Relaxed point defects in ZnSnP2 (Pmc21)

Each is one defect in a periodic cell, named by the atoms that it adds and removes. Nearby atoms may have rearranged, and its site needn't be the most stable one. Unless it was free, the lattice is the bulk crystal's, which may come from another functional.

One Zn vacancy (P32Sn16Zn15), relaxed in r2SCAN:
63
Lattice="-7.9747 6.8954 6.571 -7.9747 6.8954 -6.571 -7.9747 -6.8954 -6.571" pbc="T T T"
P -13.962 -1.251 -10.645
Sn -14.038 1.155 -9.888
P -11.948 -2.362 -7.501
P -15.949 4.514 -7.502
P -19.985 4.552 -7.455
P -11.914 4.552 -7.455
P -13.941 1.273 -7.357
P -9.114 -5.647 -7.344
P -9.996 1.236 -7.301
Sn -9.905 -1.173 -6.587
Sn -13.958 -1.116 -6.578
Zn -15.949 2.29 -6.643
Sn -22.063 5.755 -6.606
Sn -9.836 5.755 -6.606
Zn -7.975 2.179 -6.542
Zn -11.967 2.307 -6.537
Sn -17.949 5.735 -6.547
Sn -13.95 5.735 -6.547
P -7.975 -4.513 -4.345
P -15.949 2.47 -4.29
P -7.975 2.394 -4.172
P -15.949 9.261 -4.191
P -13.971 -1.258 -4.057
P -9.959 -1.267 -4.053
P -5.99 -1.267 -4.053
P -12.023 2.366 -4.127
P -9.962 5.644 -4.074
P -19.954 9.302 -4.121
P -11.945 9.302 -4.121
P -17.941 5.641 -4.027
P -13.958 5.641 -4.027
Zn -7.975 -2.354 -3.323
Zn -11.963 -2.246 -3.272
Zn -3.986 -2.246 -3.272
Sn -14.093 1.133 -3.273
Sn -9.982 1.128 -3.307
Sn -5.967 1.128 -3.307
Zn -19.949 4.605 -3.32
Zn -11.95 4.605 -3.32
Zn -7.975 4.625 -3.295
Sn -17.949 8.029 -3.255
Sn -13.95 8.029 -3.255
Sn -9.886 8.05 -3.317
Zn -15.949 4.643 -3.214
P -15.949 4.387 -0.863
P -11.976 4.534 -0.93
P -7.975 4.507 -0.91
P -15.949 11.229 -0.919
P -14.81 1.249 -0.773
P -9.978 1.223 -0.776
P -5.971 1.223 -0.776
P -9.983 8.168 -0.786
P -13.928 8.131 -0.731
Zn -7.975 2.287 -0.004
Sn -14.019 5.722 -0.016
Sn -9.966 5.78 -0.007
Zn -11.958 9.203 0.034
Zn -11.682 2.508 0.157
Zn -4.267 2.508 0.157
P -11.901 9.261 2.444
P -9.953 5.638 2.514
Zn -7.975 4.572 3.271
Sn -9.831 8.029 3.298
